Relaxed structures: P63mc AlN(10-10) on C2/c Nb2O5(001)

4 cells of AlN(10-10) on 2 of Nb2O5(001), with [0001] along [010]; the film is strained by +2.9% and −2.1% in the plane and −0.3% along its normal. The learned potential PET-MAD placed the film on the substrate, for up to three pairs of terminations. DFT then relaxed up to 6 Å on each side of the interface, with the rest of the substrate held and the rest of the film rigid, and the same atoms of each slab alone.

The interface (56 Al, 56 N, 28 Nb and 70 O atoms), relaxed in r2SCAN+rVV10:
210
Lattice="4.868 0 0 0 12.77 0 0 0 51.2" pbc="T T F"
O 4.671 0.32 6.79
O 2.237 6.705 6.79
O 2.279 1.423 7.737
O 4.713 7.808 7.737
O 0.837 4.542 7.944
O 3.271 10.927 7.944
Nb 3.737 0.073 8.185
Nb 1.303 6.458 8.185
Nb 1.222 2.748 8.534
Nb 3.656 9.133 8.534
O 4.513 1.913 9.091
O 2.079 8.298 9.091
O 2.74 5.799 9.495
O 0.306 12.184 9.495
O 2.129 3 10.034
O 4.563 9.386 10.034
O 2.753 0.402 10.443
O 0.319 6.787 10.443
O 4.367 3.965 11.026
O 1.933 10.35 11.026
Nb 3.684 2.138 11.121
Nb 3.683 5.736 11.055
Nb 1.25 8.523 11.121
Nb 1.25 12.121 11.055
O 0.351 1.166 11.751
O 2.785 7.551 11.751
O 2.153 5.054 12.259
O 4.587 11.439 12.259
O 2.71 2.166 12.619
O 0.276 8.551 12.619
O 4.516 6.043 13.129
O 2.082 12.428 13.129
Nb 1.175 1.456 13.785
O 0.486 3.24 13.781
Nb 1.175 5.024 13.777
Nb 3.609 7.841 13.785
O 2.92 9.625 13.781
Nb 3.609 11.409 13.777
O 4.516 0.438 14.433
O 2.082 6.823 14.433
O 2.71 4.315 14.944
O 0.276 10.7 14.944
O 2.158 1.446 15.296
O 4.592 7.831 15.296
O 0.352 5.323 15.806
O 2.786 11.708 15.806
Nb 3.693 0.736 16.462
O 4.382 2.52 16.458
Nb 3.693 4.304 16.454
Nb 1.259 7.121 16.462
O 1.948 8.905 16.458
Nb 1.259 10.689 16.454
O 2.786 6.103 17.111
O 0.352 12.488 17.111
O 2.158 3.595 17.621
O 4.592 9.98 17.621
O 2.71 0.726 17.973
O 0.276 7.111 17.973
O 4.516 4.603 18.483
O 2.082 10.988 18.483
Nb 1.175 0.016 19.139
O 0.486 1.8 19.136
Nb 1.175 3.584 19.132
Nb 3.609 6.401 19.139
O 2.92 8.185 19.136
Nb 3.609 9.969 19.132
O 2.082 5.382 19.788
O 4.516 11.768 19.788
O 2.757 2.869 20.23
O 0.268 9.191 20.284
O 2.16 12.755 20.648
O 4.602 6.391 20.651
O 0.383 3.879 21.139
O 2.748 10.236 21.233
Nb 3.737 2.859 21.736
O 4.436 1.077 21.759
Nb 1.301 5.731 21.833
Nb 1.099 9.368 21.842
Nb 3.706 12.073 21.823
O 1.863 7.526 22.02
O 0.39 11.088 22.329
O 2.784 4.621 22.441
O 2.162 2.009 22.785
O 4.527 8.707 23.192
O 0.252 5.589 23.311
O 3.012 12.133 23.474
O 4.534 2.985 23.837
Nb 1.342 2.224 24.346
Nb 3.669 4.905 24.538
O 2.844 6.622 24.566
Nb 3.512 8.392 24.703
O 2.281 9.905 24.733
O 2.284 3.647 25.036
O 1.533 0.536 25.173
Nb 2.611 11.657 25.435
O 4.743 4.945 25.938
O 4.838 8.401 25.873
O 4.396 11.626 25.861
N 2.158 11.577 27.394
N 2.295 8.376 27.501
Al 0.271 11.57 27.532
N 2.2 2.002 27.614
Al 0.459 5.188 27.629
N 2.256 5.197 27.637
Al 0.472 8.357 27.585
Al 0.44 2.003 27.872
Al 2.814 6.784 28.338
Al 2.741 0.438 28.386
N 4.627 0.366 28.405
Al 2.776 3.626 28.371
N 4.661 3.593 28.447
N 4.705 6.794 28.393
Al 2.793 9.895 28.355
N 4.678 9.993 28.373
Al 0.344 0.367 30.246
N 2.23 0.37 30.203
N 2.247 3.586 30.241
Al 0.379 6.791 30.195
N 2.262 6.803 30.216
Al 0.359 9.973 30.195
N 2.248 9.989 30.175
Al 0.367 3.612 30.25
Al 2.781 1.997 31.075
N 4.677 1.977 31.068
Al 2.788 5.203 31.066
N 4.682 5.202 31.08
Al 2.793 8.377 31.07
N 4.686 8.394 31.067
Al 2.785 11.555 31.079
N 4.672 11.556 31.077
Al 0.359 1.994 32.878
N 2.248 1.993 32.887
Al 0.359 5.186 32.878
N 2.248 5.186 32.887
Al 0.359 8.379 32.878
N 2.248 8.378 32.887
Al 0.359 11.571 32.878
N 2.248 11.571 32.887
N 4.683 0.398 33.75
N 4.683 3.59 33.75
N 4.683 6.783 33.75
N 4.683 9.975 33.75
Al 2.793 0.397 33.759
Al 2.793 3.59 33.759
Al 2.793 6.782 33.759
Al 2.793 9.975 33.759
Al 0.359 0.398 35.556
N 2.248 0.397 35.565
Al 0.359 3.59 35.556
N 2.248 3.59 35.565
Al 0.359 6.783 35.556
N 2.248 6.782 35.565
Al 0.359 9.975 35.556
N 2.248 9.975 35.565
Al 2.793 1.994 36.436
N 4.683 1.994 36.427
Al 2.793 5.186 36.436
N 4.683 5.187 36.427
Al 2.793 8.379 36.436
N 4.683 8.379 36.427
Al 2.793 11.571 36.436
N 4.683 11.572 36.427
Al 0.359 1.994 38.233
N 2.248 1.993 38.242
Al 0.359 5.186 38.233
N 2.248 5.186 38.242
Al 0.359 8.379 38.233
N 2.248 8.378 38.242
Al 0.359 11.571 38.233
N 2.248 11.571 38.242
Al 2.793 0.397 39.114
N 4.683 0.398 39.105
Al 2.793 3.59 39.114
N 4.683 3.59 39.105
Al 2.793 6.782 39.114
N 4.683 6.783 39.105
Al 2.793 9.975 39.114
N 4.683 9.975 39.105
Al 0.346 0.397 40.917
N 2.242 0.397 40.922
Al 0.346 3.59 40.917
N 2.242 3.589 40.922
Al 0.346 6.782 40.917
N 2.242 6.782 40.922
Al 0.346 9.975 40.917
N 2.242 9.974 40.922
Al 2.803 1.993 41.746
Al 2.803 5.186 41.746
Al 2.803 8.378 41.746
Al 2.803 11.571 41.746
N 4.683 1.994 41.773
N 4.683 5.186 41.773
N 4.683 8.379 41.773
N 4.683 11.571 41.773
N 2.225 1.992 43.601
N 2.225 5.185 43.601
N 2.225 8.377 43.601
N 2.225 11.57 43.601
Al 0.332 1.994 43.656
Al 0.332 5.186 43.656
Al 0.332 8.379 43.656
Al 0.332 11.571 43.656
Al 2.906 0.396 44.215
Al 2.906 3.589 44.215
Al 2.906 6.781 44.215
Al 2.906 9.974 44.215
N 4.664 0.397 44.402
N 4.664 3.59 44.402
N 4.664 6.782 44.402
N 4.664 9.975 44.402

The strained slab of P63mc AlN(10-10) alone (56 Al and 56 N atoms), relaxed in r2SCAN+rVV10:
112
Lattice="4.868 0 0 0 12.77 0 0 0 30.24" pbc="T T F"
N 2.219 2.003 6.712
N 2.219 5.196 6.712
N 2.218 8.388 6.712
N 2.219 11.581 6.712
Al 0.461 2.003 6.898
Al 0.462 5.196 6.898
Al 0.461 8.388 6.898
Al 0.461 11.581 6.898
Al 2.756 0.407 7.453
N 4.647 0.407 7.519
Al 2.756 3.599 7.453
N 4.647 3.599 7.519
Al 2.756 6.792 7.453
N 4.647 6.792 7.519
Al 2.756 9.984 7.453
N 4.647 9.985 7.519
N 2.24 0.407 9.339
N 2.239 3.599 9.339
N 2.239 6.792 9.339
N 2.24 9.985 9.339
Al 0.361 0.407 9.363
Al 0.36 3.599 9.363
Al 0.36 6.792 9.363
Al 0.361 9.985 9.363
Al 2.773 2.003 10.191
N 4.669 2.003 10.194
Al 2.773 5.196 10.191
N 4.669 5.196 10.193
Al 2.773 8.388 10.191
N 4.669 8.389 10.194
Al 2.773 11.581 10.191
N 4.669 11.581 10.193
Al 0.351 2.003 12.003
N 2.241 2.003 12.011
Al 0.351 5.196 12.003
N 2.241 5.196 12.011
Al 0.351 8.389 12.003
N 2.241 8.388 12.011
Al 0.351 11.581 12.003
N 2.241 11.581 12.011
Al 2.786 0.407 12.883
N 4.676 0.408 12.874
Al 2.786 3.6 12.883
N 4.676 3.6 12.874
Al 2.786 6.792 12.883
N 4.676 6.793 12.874
Al 2.786 9.985 12.883
N 4.676 9.985 12.874
Al 0.351 0.407 14.68
N 2.241 0.407 14.689
Al 0.351 3.6 14.68
N 2.241 3.599 14.689
Al 0.351 6.792 14.68
N 2.241 6.792 14.689
Al 0.351 9.985 14.68
N 2.241 9.984 14.689
Al 2.786 2.003 15.561
N 4.676 2.004 15.552
Al 2.786 5.196 15.561
N 4.676 5.196 15.552
Al 2.786 8.388 15.561
N 4.676 8.389 15.552
Al 2.786 11.581 15.561
N 4.676 11.581 15.552
Al 0.351 2.003 17.357
N 2.241 2.003 17.366
Al 0.351 5.196 17.357
N 2.241 5.196 17.366
Al 0.351 8.389 17.357
N 2.241 8.388 17.366
Al 0.351 11.581 17.357
N 2.241 11.581 17.366
Al 2.786 0.407 18.238
N 4.676 0.408 18.229
Al 2.786 3.6 18.238
N 4.676 3.6 18.229
Al 2.786 6.792 18.238
N 4.676 6.793 18.229
Al 2.786 9.985 18.238
N 4.676 9.985 18.229
Al 0.339 0.407 20.042
N 2.234 0.406 20.047
Al 0.339 3.599 20.042
N 2.234 3.599 20.047
Al 0.339 6.792 20.042
N 2.234 6.791 20.047
Al 0.339 9.984 20.042
N 2.234 9.984 20.047
Al 2.795 2.003 20.871
N 4.675 2.003 20.898
Al 2.795 5.195 20.871
N 4.675 5.196 20.898
Al 2.795 8.388 20.871
N 4.675 8.388 20.898
Al 2.795 11.58 20.871
N 4.675 11.581 20.898
N 2.217 2.002 22.726
N 2.217 5.194 22.726
N 2.217 8.387 22.726
N 2.217 11.579 22.726
Al 0.324 2.003 22.781
Al 0.324 5.196 22.781
Al 0.324 8.388 22.781
Al 0.324 11.581 22.781
Al 2.899 0.406 23.339
Al 2.899 3.599 23.339
Al 2.899 6.791 23.339
Al 2.899 9.983 23.339
N 4.657 0.407 23.527
N 4.657 3.599 23.527
N 4.657 6.792 23.527
N 4.657 9.984 23.527
